Relaxed structures from a DFT study of N on Ge's site next to interstitial F in Ge (Fd-3m)

They can include metastable forms and reference structures, such as a clean host or a free molecule. Learned potentials proposed many of the starting structures, and made any amorphous part.

A periodic cell (FGe255N), relaxed in HSE06:
257
Lattice="-11.372 11.372 11.372 11.372 -11.372 11.372 11.372 11.372 -11.372" pbc="T T T"
Ge 8.535 8.544 -8.537
Ge 9.968 10.041 -7.195
Ge 7.114 7.118 -7.11
Ge 12.793 7.112 -7.11
Ge 8.523 5.691 -5.686
Ge 14.214 5.689 -5.685
Ge 5.687 8.531 -5.687
Ge 11.371 8.58 -5.74
Ge 8.542 11.387 -5.713
Ge 7.098 4.268 -4.258
Ge 12.789 4.269 -4.267
Ge 4.264 7.105 -4.266
Ge 9.954 7.14 -4.299
Ge 7.117 9.961 -4.284
Ge 11.368 5.705 -2.862
Ge 8.531 8.535 -2.857
Ge 5.692 11.374 -2.856
Ge 2.86 14.212 -2.86
Ge 8.522 2.844 -2.842
Ge 14.208 2.85 -2.841
Ge 5.669 5.677 -2.836
Ge 2.838 8.511 -2.836
Ge 7.097 1.429 -1.414
Ge 12.791 1.427 -1.416
Ge 4.238 4.272 -1.39
Ge 9.951 4.271 -1.433
Ge 15.635 4.264 -1.42
Ge 1.428 7.082 -1.391
Ge 7.109 7.109 -1.43
Ge 12.795 7.11 -1.429
Ge 4.269 9.95 -1.428
Ge 9.954 9.954 -1.428
Ge 7.11 12.798 -1.428
Ge 4.266 15.64 -1.428
Ge 1.421 18.485 -1.418
Ge 8.522 0.001 0.001
Ge 14.208 0.002 0.007
Ge 2.685 0.128 0.014
Ge 11.368 2.846 0.002
Ge 17.057 2.831 -0.012
Ge 5.68 2.854 0.01
Ge 8.532 5.688 -0.007
Ge 14.214 5.688 -0.002
Ge 2.995 5.84 0.039
Ge 0.008 8.523 0.006
Ge 11.376 8.532 -0.006
Ge 5.754 8.593 -0.008
Ge 2.845 11.373 -0.007
Ge 8.556 11.4 -0.007
Ge 0.008 14.211 0.009
Ge 5.687 14.219 -0.006
Ge 2.845 17.06 -0.001
F 1.074 3.419 0.568
Ge 7.098 -1.415 1.424
Ge 12.789 -1.424 1.425
Ge 9.951 1.41 1.428
Ge 15.635 1.423 1.421
Ge 4.238 1.453 1.429
Ge 7.116 4.269 1.425
Ge 12.794 4.264 1.42
Ge 18.464 4.264 1.42
Ge -1.401 7.078 1.412
Ge 9.955 7.106 1.413
Ge 1.425 9.955 1.424
Ge 7.151 9.993 1.423
Ge 4.261 12.797 1.413
Ge 1.424 15.639 1.423
Ge -1.421 18.483 1.421
Ge 1.42 21.317 1.42
Ge 4.379 7.22 1.465
Ge 1.798 4.559 1.714
Ge 0.012 0.124 2.691
Ge 8.523 -2.843 2.847
Ge 14.214 -2.841 2.846
Ge 5.669 0.007 2.834
Ge 17.065 0.003 2.835
Ge 8.532 2.836 2.845
Ge 14.214 2.842 2.845
Ge 11.372 5.683 2.84
Ge 17.049 5.686 2.843
Ge 8.546 8.535 2.835
Ge -0.007 11.371 2.844
Ge 5.687 11.384 2.832
Ge 2.839 14.215 2.84
Ge -0.002 17.06 2.843
Ge 11.368 -0.019 2.862
Ge 0.028 5.75 2.906
Ge 5.733 5.71 2.866
Ge 2.864 8.565 2.86
Ge -2.862 14.212 2.862
Ge 2.994 2.882 2.995
Ge 18.556 1.434 4.18
Ge 1.428 1.452 4.239
Ge -1.401 4.256 4.234
Ge 7.099 12.801 4.249
Ge 7.115 -4.266 4.275
Ge 12.793 -4.267 4.269
Ge 9.954 -1.455 4.296
Ge 4.264 -1.422 4.261
Ge 15.642 -1.417 4.263
Ge 7.109 1.413 4.266
Ge 12.795 1.415 4.267
Ge 9.955 4.257 4.263
Ge 15.636 4.266 4.265
Ge 7.141 7.124 4.28
Ge 12.795 7.103 4.259
Ge 1.455 7.157 4.313
Ge -1.428 9.943 4.262
Ge 9.96 9.948 4.252
Ge 4.276 9.977 4.278
Ge -4.297 12.794 4.296
Ge 1.412 12.796 4.261
Ge -1.428 15.639 4.266
Ge 4.256 15.64 4.257
Ge 4.378 4.309 4.375
Ge 17.102 2.842 5.635
Ge 8.507 11.353 5.649
Ge 8.536 -5.693 5.701
Ge 11.371 -2.896 5.737
Ge 5.687 -2.844 5.687
Ge 2.838 0.008 5.667
Ge 8.531 -0.014 5.692
Ge 14.217 -0.006 5.687
Ge 0.008 2.85 5.68
Ge 5.753 2.836 5.749
Ge 11.376 2.838 5.688
Ge -2.837 5.677 5.663
Ge 2.864 5.704 5.722
Ge 8.546 5.678 5.692
Ge 14.216 5.69 5.691
Ge -5.688 8.532 5.688
Ge 5.687 8.53 5.686
Ge 11.371 8.522 5.679
Ge 0 8.555 5.711
Ge -2.855 11.369 5.69
Ge 2.833 11.384 5.688
Ge -5.738 14.213 5.737
Ge -0.007 14.218 5.686
Ge 5.671 14.213 5.672
Ge 4.27 -4.265 7.111
Ge 1.425 -1.413 7.096
Ge 7.117 -1.44 7.117
Ge 12.797 -1.433 7.115
Ge -1.417 1.428 7.099
Ge 4.268 1.416 7.106
Ge 9.954 1.415 7.11
Ge 15.665 1.424 7.076
Ge -4.259 4.268 7.094
Ge 1.425 4.267 7.112
Ge 7.151 4.267 7.149
Ge 12.797 4.263 7.108
Ge -7.112 7.12 7.115
Ge -1.428 7.106 7.1
Ge 4.276 7.122 7.133
Ge 9.96 7.096 7.105
Ge 7.1 9.945 7.102
Ge 12.787 9.941 7.098
Ge -4.285 9.961 7.118
Ge 1.421 9.968 7.125
Ge -1.428 12.793 7.107
Ge 4.248 12.801 7.101
Ge 9.911 12.759 7.068
Ge 7.086 15.634 7.088
Ge 9.968 -4.352 7.198
Ge -7.198 12.816 7.2
Ge 5.693 -5.694 8.532
Ge 8.542 -2.869 8.544
Ge 2.845 -2.841 8.522
Ge 0.003 0.002 8.521
Ge 5.692 -0.012 8.531
Ge 11.375 -0.008 8.531
Ge -2.842 2.847 8.521
Ge 2.845 2.836 8.529
Ge -5.686 5.691 8.521
Ge -0.007 5.687 8.528
Ge 5.687 5.676 8.54
Ge 11.381 5.683 8.535
Ge -8.538 8.547 8.538
Ge -2.855 8.533 8.525
Ge 2.833 8.531 8.54
Ge 8.506 8.492 8.51
Ge 11.309 11.328 8.485
Ge -5.715 11.389 8.545
Ge -0.006 11.383 8.539
Ge 5.647 11.352 8.509
Ge 8.47 14.16 8.474
Ge 8.556 2.836 8.556
Ge 14.057 -8.515 8.657
Ge 11.384 -5.838 8.653
Ge 12.8 1.422 9.941
Ge -1.432 4.273 9.95
Ge 9.911 9.911 9.916
Ge 7.065 12.758 9.915
Ge 12.379 -9.858 10.043
Ge 10.013 -7.5 10.028
Ge 7.184 -4.348 9.963
Ge 4.293 -1.452 9.953
Ge 9.955 -1.43 9.957
Ge 1.428 1.413 9.95
Ge 7.11 1.416 9.954
Ge 4.261 4.256 9.954
Ge 9.966 4.265 9.968
Ge -4.297 7.139 9.951
Ge 1.412 7.105 9.953
Ge 7.099 7.092 9.958
Ge 4.248 9.945 9.958
Ge -7.198 10.043 9.972
Ge -1.428 9.951 9.95
N 10.696 -9.165 10.737
Ge 8.47 11.317 11.316
Ge 8.632 -5.833 11.378
Ge 5.73 -2.894 11.37
Ge 2.86 -0.016 11.369
Ge 8.53 -0.007 11.376
Ge 5.687 2.838 11.376
Ge 0.008 2.853 11.368
Ge -2.862 5.706 11.368
Ge 2.839 5.683 11.371
Ge 8.531 5.682 11.38
Ge -0.007 8.529 11.374
Ge 5.671 8.516 11.37
Ge 11.36 8.535 11.362
Ge -5.738 8.58 11.369
Ge 10.012 -9.874 12.401
Ge 4.264 -4.264 12.794
Ge 1.425 -1.421 12.791
Ge 7.113 -1.434 12.796
Ge -1.405 1.439 12.794
Ge 4.266 1.415 12.796
Ge 9.94 1.421 12.802
Ge -4.266 4.27 12.79
Ge 1.424 4.267 12.796
Ge 7.105 4.262 12.798
Ge -7.107 7.113 12.794
Ge -1.428 7.109 12.796
Ge 4.256 7.1 12.797
Ge 7.086 9.931 12.79
Ge 8.632 -8.522 14.067
Ge 8.535 -2.866 14.205
Ge 2.844 -2.838 14.219
Ge 0.009 0.007 14.212
Ge 5.686 -0.007 14.219
Ge 2.845 2.843 14.217
Ge -2.841 2.852 14.211
Ge -5.683 5.69 14.217
Ge -0.002 5.687 14.216
Ge 5.689 5.689 14.218
Ge -8.53 8.528 14.213
Ge 7.103 -4.267 15.634
Ge 4.26 -1.413 15.648
Ge 1.421 1.426 15.641
Ge -1.421 4.264 15.64
Ge 4.265 4.265 15.641
Ge 2.834 0.01 17.075
Ge -0.012 2.833 17.063
Ge 2.842 5.685 17.056
Ge 1.42 4.263 18.474

A periodic cell (FGe255N), relaxed in r2SCAN:
257
Lattice="-11.3521 11.3521 11.3521 11.3521 -11.3521 11.3521 11.3521 11.3521 -11.3521" pbc="T T T"
Ge 9.949 10.019 -7.181
Ge 7.101 7.103 -7.097
Ge 12.77 7.098 -7.097
Ge 8.507 5.679 -5.676
Ge 14.19 5.678 -5.674
Ge 5.676 8.514 -5.678
Ge 11.35 8.562 -5.728
Ge 8.527 11.366 -5.702
Ge 7.084 4.259 -4.251
Ge 12.767 4.26 -4.26
Ge 9.935 7.124 -4.29
Ge 7.103 9.941 -4.276
Ge 11.348 5.693 -2.857
Ge 8.515 8.518 -2.851
Ge 5.681 11.352 -2.851
Ge 2.855 14.186 -2.855
Ge 8.506 2.839 -2.837
Ge 14.184 2.844 -2.836
Ge 5.657 5.667 -2.832
Ge 2.831 8.494 -2.831
Ge 7.085 1.425 -1.413
Ge 12.769 1.427 -1.411
Ge 4.23 4.26 -1.39
Ge 9.932 4.263 -1.43
Ge 15.609 4.256 -1.418
Ge 1.422 7.068 -1.39
Ge 7.094 7.096 -1.427
Ge 12.772 7.097 -1.426
Ge 4.259 9.931 -1.426
Ge 9.935 9.934 -1.426
Ge 7.096 12.773 -1.426
Ge 4.258 15.611 -1.426
Ge 1.418 18.45 -1.416
Ge 8.506 0 0.001
Ge 14.184 0.002 0.007
Ge 2.685 0.12 0.012
Ge 5.67 2.846 0.009
Ge 11.348 2.841 0.004
Ge 17.028 2.826 -0.012
Ge 8.515 5.677 -0.007
Ge 14.189 5.677 -0.002
Ge 2.973 5.812 0.037
Ge 0.007 8.507 0.007
Ge 11.355 8.515 -0.006
Ge 5.735 8.571 -0.006
Ge 2.839 11.352 -0.007
Ge 8.538 11.376 -0.007
Ge 0.006 14.185 0.008
Ge 5.676 14.193 -0.006
Ge 2.839 17.028 -0.001
F 0.887 3.475 0.637
Ge 7.084 -1.413 1.421
Ge 12.767 -1.422 1.422
Ge 4.23 1.448 1.423
Ge 9.932 1.407 1.425
Ge 15.609 1.42 1.418
Ge 7.101 4.26 1.422
Ge 12.771 4.256 1.418
Ge 18.434 4.255 1.418
Ge -1.397 7.066 1.414
Ge 9.936 7.092 1.41
Ge 1.421 9.937 1.421
Ge 7.133 9.97 1.42
Ge 4.253 12.774 1.41
Ge 1.42 15.61 1.42
Ge -1.418 18.449 1.418
Ge 1.417 21.278 1.417
Ge 4.359 7.195 1.459
Ge 1.766 4.563 1.725
Ge 0.011 0.117 2.689
Ge 8.507 -2.838 2.841
Ge 14.19 -2.837 2.84
Ge 19.871 -2.826 2.831
Ge 5.657 0.006 2.829
Ge 17.037 0.003 2.83
Ge 8.515 2.83 2.839
Ge 14.189 2.836 2.839
Ge 11.351 5.671 2.834
Ge 17.021 5.675 2.837
Ge 8.529 8.518 2.828
Ge -0.008 11.351 2.839
Ge 5.677 11.363 2.827
Ge 2.833 14.188 2.834
Ge -0.003 17.028 2.839
Ge 2.836 19.862 2.836
Ge 11.348 -0.019 2.856
Ge 5.719 5.697 2.86
Ge 0.029 5.766 2.928
Ge 2.858 8.551 2.856
Ge -2.857 14.186 2.856
Ge 2.973 2.874 2.974
Ge 1.422 1.447 4.23
Ge 18.526 1.432 4.173
Ge -1.397 4.252 4.229
Ge 12.773 7.087 4.25
Ge 9.941 9.928 4.243
Ge 7.087 12.778 4.241
Ge 4.248 15.612 4.249
Ge 7.101 -4.259 4.266
Ge 12.77 -4.259 4.26
Ge 9.935 -1.452 4.287
Ge 4.255 -1.421 4.254
Ge 15.615 -1.415 4.255
Ge 7.094 1.411 4.258
Ge 12.772 1.411 4.259
Ge 9.936 4.248 4.254
Ge 15.609 4.257 4.257
Ge 7.125 7.109 4.271
Ge 1.453 7.162 4.325
Ge -1.426 9.927 4.256
Ge 4.268 9.959 4.27
Ge 1.409 12.773 4.253
Ge -1.426 15.61 4.258
Ge 4.359 4.297 4.357
Ge 17.072 2.836 5.625
Ge 8.491 11.331 5.638
Ge 8.519 -5.684 5.689
Ge 11.35 -2.891 5.724
Ge 5.676 -2.84 5.677
Ge 2.831 0.006 5.657
Ge 8.515 -0.014 5.681
Ge 14.192 -0.008 5.677
Ge 0.007 2.844 5.67
Ge 5.735 2.831 5.733
Ge 11.355 2.832 5.677
Ge -2.833 5.667 5.655
Ge 2.858 5.694 5.713
Ge 8.529 5.666 5.68
Ge 14.19 5.678 5.68
Ge -5.679 8.515 5.677
Ge 5.675 8.513 5.676
Ge 11.35 8.502 5.665
Ge -0.003 8.551 5.714
Ge -2.851 11.35 5.68
Ge 2.827 11.364 5.678
Ge -0.007 14.192 5.676
Ge 5.661 14.187 5.662
Ge 4.263 -4.259 7.1
Ge 15.607 -4.261 7.093
Ge 1.421 -1.412 7.083
Ge 7.103 -1.438 7.104
Ge 12.773 -1.431 7.102
Ge -1.415 1.424 7.086
Ge 4.259 1.412 7.093
Ge 9.935 1.412 7.097
Ge 15.637 1.42 7.064
Ge -4.252 4.259 7.082
Ge 1.421 4.259 7.099
Ge 7.133 4.258 7.132
Ge 12.774 4.254 7.094
Ge -7.099 7.104 7.102
Ge -1.426 7.094 7.09
Ge 4.268 7.108 7.121
Ge 9.941 7.081 7.09
Ge -4.277 9.942 7.104
Ge 7.087 9.926 7.089
Ge 12.766 9.917 7.079
Ge 1.418 9.957 7.12
Ge 9.894 12.735 7.054
Ge -1.426 12.771 7.095
Ge 4.241 12.778 7.088
Ge 7.074 15.606 7.075
Ge 9.949 -4.343 7.181
Ge -7.183 12.789 7.182
Ge 5.685 -5.684 8.518
Ge 8.527 -2.865 8.528
Ge 2.84 -2.838 8.507
Ge 0.002 0.001 8.506
Ge 5.681 -0.013 8.515
Ge 11.354 -0.008 8.515
Ge -2.838 2.84 8.506
Ge 2.839 2.83 8.514
Ge 8.538 2.831 8.538
Ge -5.677 5.679 8.507
Ge -0.008 5.676 8.513
Ge 5.677 5.665 8.526
Ge 11.36 5.672 8.519
Ge -8.523 8.528 8.521
Ge -2.851 8.518 8.512
Ge 2.827 8.516 8.526
Ge 8.491 8.475 8.494
Ge 5.636 11.331 8.493
Ge 11.29 11.299 8.462
Ge -5.704 11.366 8.529
Ge -0.007 11.367 8.529
Ge 8.455 14.133 8.458
Ge 14.038 -8.503 8.635
Ge 11.363 -5.825 8.632
Ge 7.174 -4.341 9.946
Ge 4.285 -1.451 9.935
Ge 9.937 -1.428 9.939
Ge 1.425 1.409 9.932
Ge 7.096 1.412 9.936
Ge 12.777 1.418 9.923
Ge 4.253 4.247 9.936
Ge -1.43 4.264 9.932
Ge 9.947 4.256 9.948
Ge -4.29 7.124 9.934
Ge 1.409 7.091 9.936
Ge 7.087 7.079 9.94
Ge -1.426 9.933 9.933
Ge 4.241 9.926 9.94
Ge 9.894 9.891 9.897
Ge 7.052 12.734 9.897
Ge 12.37 -9.856 10.011
Ge 9.998 -7.485 10.005
Ge -7.183 10.02 9.951
N 10.661 -9.186 10.681
Ge 2.855 -0.018 11.349
Ge 0.006 2.845 11.348
Ge -2.857 5.694 11.349
Ge 5.661 8.5 11.35
Ge 11.34 8.517 11.341
Ge -5.728 8.562 11.35
Ge 8.455 11.295 11.296
Ge 8.621 -5.823 11.36
Ge 5.72 -2.889 11.35
Ge 8.514 -0.008 11.355
Ge 5.676 2.832 11.355
Ge 2.833 5.672 11.351
Ge 8.516 5.671 11.36
Ge -0.007 8.514 11.354
Ge 9.998 -9.862 12.382
Ge 4.257 -4.258 12.771
Ge 1.422 -1.42 12.768
Ge 7.1 -1.432 12.773
Ge -1.405 1.433 12.771
Ge 4.258 1.412 12.773
Ge 9.922 1.418 12.778
Ge -4.26 4.26 12.768
Ge 1.42 4.258 12.773
Ge 7.093 4.253 12.775
Ge -7.096 7.098 12.771
Ge -1.426 7.096 12.773
Ge 4.248 7.086 12.774
Ge 7.074 9.912 12.768
Ge 8.621 -8.506 14.043
Ge 8.519 -2.86 14.181
Ge 2.838 -2.835 14.192
Ge 0.007 0.004 14.186
Ge 5.676 -0.008 14.193
Ge -2.836 2.845 14.186
Ge 2.839 2.836 14.191
Ge -5.674 5.678 14.192
Ge -0.003 5.676 14.191
Ge 5.678 5.677 14.192
Ge 7.091 -4.261 15.606
Ge 4.253 -1.413 15.619
Ge 1.418 1.421 15.612
Ge 7.063 1.419 15.639
Ge -1.418 4.256 15.612
Ge 4.256 4.257 15.613
Ge 2.829 0.007 17.042
Ge -0.012 2.827 17.032
Ge 2.836 5.674 17.025
Ge 5.624 2.835 17.076
Ge 1.417 4.255 18.44
